Relaxed structures from a DFT study of cyclo[C(CH2CH3)CH2CH2CH2CH] adsorbed on Si-terminated NiSi2(111)

They can include metastable forms and reference structures, such as a clean host or a free molecule. Learned potentials proposed many of the starting structures, and made any amorphous part.

A slab (C7H12Ni36Si72), relaxed in rev-vdW-DF2 with the first 54 atoms held:
127
Lattice="11.5344 0 0 -5.7672 9.9891 0 0 0 30" pbc="T T F"
Si 0 2.22 6
Si 3.845 2.22 6
Si 7.69 2.22 6
Si -1.922 5.55 6
Si 1.922 5.55 6
Si 5.767 5.55 6
Si -3.845 8.879 6
Si 0 8.879 6
Si 3.845 8.879 6
Ni 1.922 1.11 6.785
Ni 5.767 1.11 6.785
Ni 9.612 1.11 6.785
Ni 0 4.44 6.785
Ni 3.845 4.44 6.785
Ni 7.69 4.44 6.785
Ni -1.922 7.769 6.785
Ni 1.922 7.769 6.785
Ni 5.767 7.769 6.785
Si 0 0 7.57
Si 3.845 0 7.57
Si 7.69 0 7.57
Si -1.922 3.33 7.57
Si 1.922 3.33 7.57
Si 5.767 3.33 7.57
Si -3.845 6.659 7.57
Si 0 6.659 7.57
Si 3.845 6.659 7.57
Si 1.922 1.11 9.139
Si 5.767 1.11 9.139
Si 9.612 1.11 9.139
Si 0 4.44 9.139
Si 3.845 4.44 9.139
Si 7.69 4.44 9.139
Si -1.922 7.769 9.139
Si 1.922 7.769 9.139
Si 5.767 7.769 9.139
Ni 0 0 9.924
Ni 3.845 0 9.924
Ni 7.69 0 9.924
Ni -1.922 3.33 9.924
Ni 1.922 3.33 9.924
Ni 5.767 3.33 9.924
Ni -3.845 6.659 9.924
Ni 0 6.659 9.924
Ni 3.845 6.659 9.924
Si 0 2.22 10.709
Si 3.845 2.22 10.709
Si 7.69 2.22 10.709
Si -1.922 5.55 10.709
Si 1.922 5.55 10.709
Si 5.767 5.55 10.709
Si -3.845 8.879 10.709
Si 0 8.879 10.709
Si 3.845 8.879 10.709
Si -1.884 3.32 12.276
Si 1.958 3.334 12.271
Si 5.798 3.31 12.268
Si -3.814 6.64 12.281
Si 0.025 6.645 12.28
Si 3.859 6.628 12.27
Si -5.731 9.969 12.278
Si -1.891 9.972 12.28
Si 1.948 9.96 12.276
Ni 0.059 2.224 13.039
Ni 5.789 5.521 13.049
Ni 3.87 8.829 13.038
Ni 3.879 2.214 13.052
Ni 7.72 2.201 13.051
Ni -1.888 5.527 13.069
Ni 1.934 5.545 13.109
Ni -3.81 8.859 13.059
Ni 0.034 8.86 13.069
Si 9.663 1.082 13.719
Si 1.967 1.096 13.846
Si 5.797 1.093 13.84
Si 7.72 4.422 13.837
Si 5.801 7.737 13.841
Si 0.019 4.419 13.916
Si 3.864 4.428 13.864
Si -1.883 7.744 13.87
Si 1.949 7.766 13.915
Si 0.091 2.211 15.442
Si 3.906 2.209 15.431
Si 7.781 2.169 15.432
Si 5.804 5.497 15.428
Si -3.788 8.845 15.438
Si 3.897 8.814 15.438
Si -1.882 5.51 15.487
Si 1.917 5.556 15.505
Si 0.044 8.861 15.485
Ni 9.766 1.029 15.928
Ni 5.829 1.099 16.13
Ni 7.728 4.388 16.124
Ni 5.828 7.699 16.143
Ni 2.017 1.085 16.151
Ni 3.851 4.434 16.172
Ni -1.88 7.739 16.173
Ni -0.005 4.394 16.253
Ni 1.959 7.808 16.252
Si -5.701 9.946 16.821
Si 1.943 3.292 16.902
Si 5.795 3.31 16.864
Si -3.803 6.602 16.872
Si 3.884 6.659 16.897
Si -1.845 9.974 16.891
Si 7.851 0.162 16.99
Si 9.558 3.115 17.019
Si 0.036 6.644 16.953
C 8.296 0.944 18.734
H -0.356 1.597 18.828
C 9.104 2.333 18.8
H -2.273 5.171 18.95
H 3.99 9.303 18.923
H 7.312 3.503 19.125
H 7.316 1.121 19.212
C -1.123 1.958 19.54
C 8.279 3.339 19.635
C 3.352 9.929 19.577
C -2.59 4.689 19.89
H -0.682 2.817 20.066
H 2.702 9.242 20.139
H 8.244 5.376 20.389
C 10.027 0.798 20.464
H -1.698 4.603 20.528
H 8.027 2.868 20.603
H 10.905 0.245 20.832
H 9.474 1.17 21.342

A slab (C7H12Ni36Si72), relaxed in rev-vdW-DF2 with the first 54 atoms held:
127
Lattice="11.5344 0 0 -5.7672 9.9891 0 0 0 30" pbc="T T F"
Si 0 2.22 6
Si 3.845 2.22 6
Si 7.69 2.22 6
Si -1.922 5.55 6
Si 1.922 5.55 6
Si 5.767 5.55 6
Si -3.845 8.879 6
Si 0 8.879 6
Si 3.845 8.879 6
Ni 1.922 1.11 6.785
Ni 5.767 1.11 6.785
Ni 9.612 1.11 6.785
Ni 0 4.44 6.785
Ni 3.845 4.44 6.785
Ni 7.69 4.44 6.785
Ni -1.922 7.769 6.785
Ni 1.922 7.769 6.785
Ni 5.767 7.769 6.785
Si 0 0 7.57
Si 3.845 0 7.57
Si 7.69 0 7.57
Si -1.922 3.33 7.57
Si 1.922 3.33 7.57
Si 5.767 3.33 7.57
Si -3.845 6.659 7.57
Si 0 6.659 7.57
Si 3.845 6.659 7.57
Si 1.922 1.11 9.139
Si 5.767 1.11 9.139
Si 9.612 1.11 9.139
Si 0 4.44 9.139
Si 3.845 4.44 9.139
Si 7.69 4.44 9.139
Si -1.922 7.769 9.139
Si 1.922 7.769 9.139
Si 5.767 7.769 9.139
Ni 0 0 9.924
Ni 3.845 0 9.924
Ni 7.69 0 9.924
Ni -1.922 3.33 9.924
Ni 1.922 3.33 9.924
Ni 5.767 3.33 9.924
Ni -3.845 6.659 9.924
Ni 0 6.659 9.924
Ni 3.845 6.659 9.924
Si 0 2.22 10.709
Si 3.845 2.22 10.709
Si 7.69 2.22 10.709
Si -1.922 5.55 10.709
Si 1.922 5.55 10.709
Si 5.767 5.55 10.709
Si -3.845 8.879 10.709
Si 0 8.879 10.709
Si 3.845 8.879 10.709
Si -1.887 3.309 12.278
Si 1.954 3.313 12.281
Si 5.795 3.3 12.276
Si 3.878 6.64 12.269
Si -3.807 6.651 12.276
Si 0.036 6.661 12.271
Si -5.736 9.972 12.281
Si -1.896 9.975 12.279
Si 1.94 9.956 12.27
Ni 7.717 2.166 13.039
Ni -1.865 5.552 13.041
Ni 0.034 2.202 13.062
Ni 3.88 2.201 13.067
Ni 1.959 5.543 13.052
Ni 5.8 5.53 13.054
Ni -3.81 8.86 13.066
Ni 0.013 8.873 13.104
Ni 3.871 8.85 13.051
Si 7.741 4.407 13.717
Si 9.648 1.077 13.845
Si 0.046 4.427 13.847
Si 3.876 4.42 13.841
Si 5.801 7.75 13.841
Si 1.963 1.089 13.869
Si 5.794 1.104 13.913
Si -1.903 7.749 13.908
Si 1.944 7.758 13.861
Si 7.744 2.146 15.444
Si 0.055 2.192 15.446
Si -1.84 5.538 15.442
Si 1.983 5.539 15.431
Si 5.859 5.493 15.437
Si 3.891 8.833 15.427
Si 3.895 2.206 15.485
Si -3.804 8.855 15.479
Si -0.003 8.885 15.497
Ni 7.837 4.344 15.925
Ni 3.908 4.432 16.132
Ni 5.815 7.718 16.133
Ni 9.681 1.039 16.151
Ni 1.966 1.09 16.172
Ni 5.804 1.142 16.247
Ni 0.09 4.423 16.154
Ni -1.929 7.727 16.239
Ni 1.932 7.767 16.167
Si -1.856 3.291 16.835
Si 3.874 6.652 16.85
Si 1.999 3.32 16.889
Si 0.021 6.63 16.896
Si -5.714 9.928 16.889
Si -1.891 9.969 16.946
Si 1.967 9.988 16.895
Si 5.921 3.49 17.023
Si 7.651 6.446 16.978
C 7.298 5.62 18.717
C 6.409 4.277 18.797
H 8.039 2.847 18.903
H 4.458 5.25 18.97
H 8.32 5.339 19.035
H 6.062 7.356 19.234
H 5.781 1.575 19.314
C 7.224 3.204 19.562
C 5.184 4.729 19.62
C 6.672 6.594 19.75
C 6.43 2.009 20.09
H 4.643 3.887 20.075
H -4.089 7.131 20.319
H 7.114 1.214 20.423
H 7.742 3.694 20.408
C 5.748 5.736 20.625
H 5.799 2.283 20.948
H 4.961 6.329 21.116
H 6.318 5.22 21.415

A slab (C7H12Ni36Si72), relaxed in rev-vdW-DF2 with the first 54 atoms held:
127
Lattice="11.5344 0 0 -5.7672 9.9891 0 0 0 30" pbc="T T F"
Si 0 2.22 6
Si 3.845 2.22 6
Si 7.69 2.22 6
Si -1.922 5.55 6
Si 1.922 5.55 6
Si 5.767 5.55 6
Si -3.845 8.879 6
Si 0 8.879 6
Si 3.845 8.879 6
Ni 1.922 1.11 6.785
Ni 5.767 1.11 6.785
Ni 9.612 1.11 6.785
Ni 0 4.44 6.785
Ni 3.845 4.44 6.785
Ni 7.69 4.44 6.785
Ni -1.922 7.769 6.785
Ni 1.922 7.769 6.785
Ni 5.767 7.769 6.785
Si 0 0 7.57
Si 3.845 0 7.57
Si 7.69 0 7.57
Si -1.922 3.33 7.57
Si 1.922 3.33 7.57
Si 5.767 3.33 7.57
Si -3.845 6.659 7.57
Si 0 6.659 7.57
Si 3.845 6.659 7.57
Si 1.922 1.11 9.139
Si 5.767 1.11 9.139
Si 9.612 1.11 9.139
Si 0 4.44 9.139
Si 3.845 4.44 9.139
Si 7.69 4.44 9.139
Si -1.922 7.769 9.139
Si 1.922 7.769 9.139
Si 5.767 7.769 9.139
Ni 0 0 9.924
Ni 3.845 0 9.924
Ni 7.69 0 9.924
Ni -1.922 3.33 9.924
Ni 1.922 3.33 9.924
Ni 5.767 3.33 9.924
Ni -3.845 6.659 9.924
Ni 0 6.659 9.924
Ni 3.845 6.659 9.924
Si 0 2.22 10.709
Si 3.845 2.22 10.709
Si 7.69 2.22 10.709
Si -1.922 5.55 10.709
Si 1.922 5.55 10.709
Si 5.767 5.55 10.709
Si -3.845 8.879 10.709
Si 0 8.879 10.709
Si 3.845 8.879 10.709
Si 7.718 0.005 12.271
Si -1.882 3.319 12.279
Si 1.955 3.311 12.281
Si 5.816 3.296 12.271
Si -3.808 6.63 12.275
Si 0.032 6.643 12.28
Si 3.873 6.639 12.278
Si -5.743 9.981 12.275
Si -1.891 9.97 12.268
Ni 5.808 5.497 13.039
Ni 3.853 8.881 13.039
Ni 0.034 2.199 13.069
Ni 3.891 2.192 13.051
Ni 7.751 2.216 13.11
Ni -1.889 5.535 13.068
Ni 1.955 5.531 13.059
Ni -3.808 8.861 13.051
Ni 0.032 8.876 13.051
Si 5.786 7.741 13.716
Si 1.964 1.093 13.836
Si 3.882 4.407 13.846
Si -1.882 7.753 13.84
Si 1.948 7.755 13.846
Si 5.821 1.1 13.864
Si 9.669 1.088 13.919
Si 0.031 4.416 13.869
Si 7.737 4.438 13.917
Si 3.912 2.169 15.43
Si 1.975 5.514 15.442
Si 5.823 5.48 15.443
Si -3.829 8.827 15.429
Si 0.046 8.868 15.429
Si 3.862 8.871 15.442
Si 0.069 2.185 15.485
Si 7.803 2.225 15.507
Si -1.859 5.532 15.483
Ni 5.718 7.683 15.925
Ni 1.99 1.056 16.122
Ni 3.889 4.367 16.15
Ni -1.879 7.759 16.132
Ni 5.87 1.105 16.171
Ni 0.065 4.413 16.171
Ni 1.936 7.746 16.15
Ni 9.73 1.065 16.257
Ni 7.764 4.477 16.257
Si 3.88 6.618 16.826
Si 1.976 3.266 16.888
Si 5.832 3.329 16.899
Si 0.026 6.644 16.888
Si -1.842 9.969 16.853
Si 2.007 9.953 16.901
Si -1.848 3.312 16.953
Si -3.902 6.825 17
Si -5.607 9.768 17.009
C -4.383 7.601 18.745
H 5.682 5.97 18.832
H 4.248 8.439 18.795
C -5.155 8.999 18.795
H 2.404 0.202 19.046
H -3.413 7.74 19.256
H 0.926 1.056 19.452
C 6.275 6.593 19.528
C 5.047 8.679 19.521
C 1.433 0.078 19.558
H 6.889 5.9 20.123
H 4.691 9.545 20.102
C 5.312 7.433 20.378
H 4.385 6.888 20.611
C -4.074 9.813 21.045
H -3.559 8.856 21.218
H 5.785 7.709 21.331
H 2.336 0.621 21.448
H -5.003 9.811 21.633

A slab (C7H12Ni36Si72), relaxed in rev-vdW-DF2 with the first 54 atoms held:
127
Lattice="11.5344 0 0 -5.7672 9.9891 0 0 0 30" pbc="T T F"
Si 0 2.22 6
Si 3.845 2.22 6
Si 7.69 2.22 6
Si -1.922 5.55 6
Si 1.922 5.55 6
Si 5.767 5.55 6
Si -3.845 8.879 6
Si 0 8.879 6
Si 3.845 8.879 6
Ni 1.922 1.11 6.785
Ni 5.767 1.11 6.785
Ni 9.612 1.11 6.785
Ni 0 4.44 6.785
Ni 3.845 4.44 6.785
Ni 7.69 4.44 6.785
Ni -1.922 7.769 6.785
Ni 1.922 7.769 6.785
Ni 5.767 7.769 6.785
Si 0 0 7.57
Si 3.845 0 7.57
Si 7.69 0 7.57
Si -1.922 3.33 7.57
Si 1.922 3.33 7.57
Si 5.767 3.33 7.57
Si -3.845 6.659 7.57
Si 0 6.659 7.57
Si 3.845 6.659 7.57
Si 1.922 1.11 9.139
Si 5.767 1.11 9.139
Si 9.612 1.11 9.139
Si 0 4.44 9.139
Si 3.845 4.44 9.139
Si 7.69 4.44 9.139
Si -1.922 7.769 9.139
Si 1.922 7.769 9.139
Si 5.767 7.769 9.139
Ni 0 0 9.924
Ni 3.845 0 9.924
Ni 7.69 0 9.924
Ni -1.922 3.33 9.924
Ni 1.922 3.33 9.924
Ni 5.767 3.33 9.924
Ni -3.845 6.659 9.924
Ni 0 6.659 9.924
Ni 3.845 6.659 9.924
Si 0 2.22 10.709
Si 3.845 2.22 10.709
Si 7.69 2.22 10.709
Si -1.922 5.55 10.709
Si 1.922 5.55 10.709
Si 5.767 5.55 10.709
Si -3.845 8.879 10.709
Si 0 8.879 10.709
Si 3.845 8.879 10.709
Si -1.868 3.304 12.271
Si 1.932 3.299 12.269
Si 5.8 3.316 12.278
Si -3.81 6.641 12.281
Si 0.032 6.642 12.269
Si 3.874 6.638 12.28
Si -5.735 9.957 12.279
Si -1.9 9.972 12.275
Si 1.967 9.973 12.276
Ni 3.848 2.211 13.036
Ni 7.756 2.211 13.037
Ni 1.941 5.518 13.047
Ni 0.033 2.166 13.111
Ni -1.873 5.525 13.054
Ni 5.801 5.533 13.057
Ni -3.804 8.86 13.071
Ni 0.035 8.858 13.054
Ni 3.877 8.857 13.068
Si 5.801 1.109 13.726
Si 3.871 4.422 13.842
Si 7.737 4.423 13.845
Si -1.883 7.743 13.847
Si 1.959 7.738 13.827
Si 1.972 1.071 13.92
Si 9.637 1.068 13.92
Si 0.035 4.394 13.863
Si 5.807 7.756 13.869
Si 3.866 2.201 15.439
Si 7.781 2.21 15.437
Si -1.839 5.518 15.434
Si 1.957 5.505 15.425
Si 5.825 5.527 15.436
Si 0.061 8.889 15.435
Si 0.053 2.115 15.508
Si -3.769 8.838 15.488
Si 3.893 8.833 15.483
Ni 5.826 1.193 15.94
Ni 3.877 4.434 16.146
Ni 7.776 4.439 16.149
Ni -1.834 7.74 16.138
Ni 1.963 7.724 16.107
Ni 0.057 4.347 16.171
Ni 5.83 7.729 16.171
Ni 2.026 1.03 16.256
Ni 9.615 1.026 16.263
Si 5.823 3.323 16.806
Si -1.889 3.272 16.902
Si 2.001 3.272 16.9
Si -3.76 6.642 16.883
Si 0.061 6.592 16.86
Si 3.875 6.64 16.884
Si -5.715 9.935 16.95
Si 1.754 9.95 17.007
Si -1.633 9.962 17.037
C 0.841 9.651 18.739
C -0.719 9.932 18.816
H 4.44 2.1 18.881
H 1.022 8.575 18.9
H -3.411 8.865 18.955
H 6.771 2.458 19.107
H -1.147 7.847 19.245
C 4.937 1.34 19.511
C -1.359 8.832 19.698
H 8.273 0.675 19.799
C 7.191 0.493 19.898
C 6.367 1.78 19.881
C -2.864 8.966 19.908
H -3.143 9.939 20.341
H 4.317 1.247 20.415
H -3.235 8.179 20.581
H -0.847 8.838 20.68
H 6.404 2.328 20.834
H 1.272 9.941 20.849
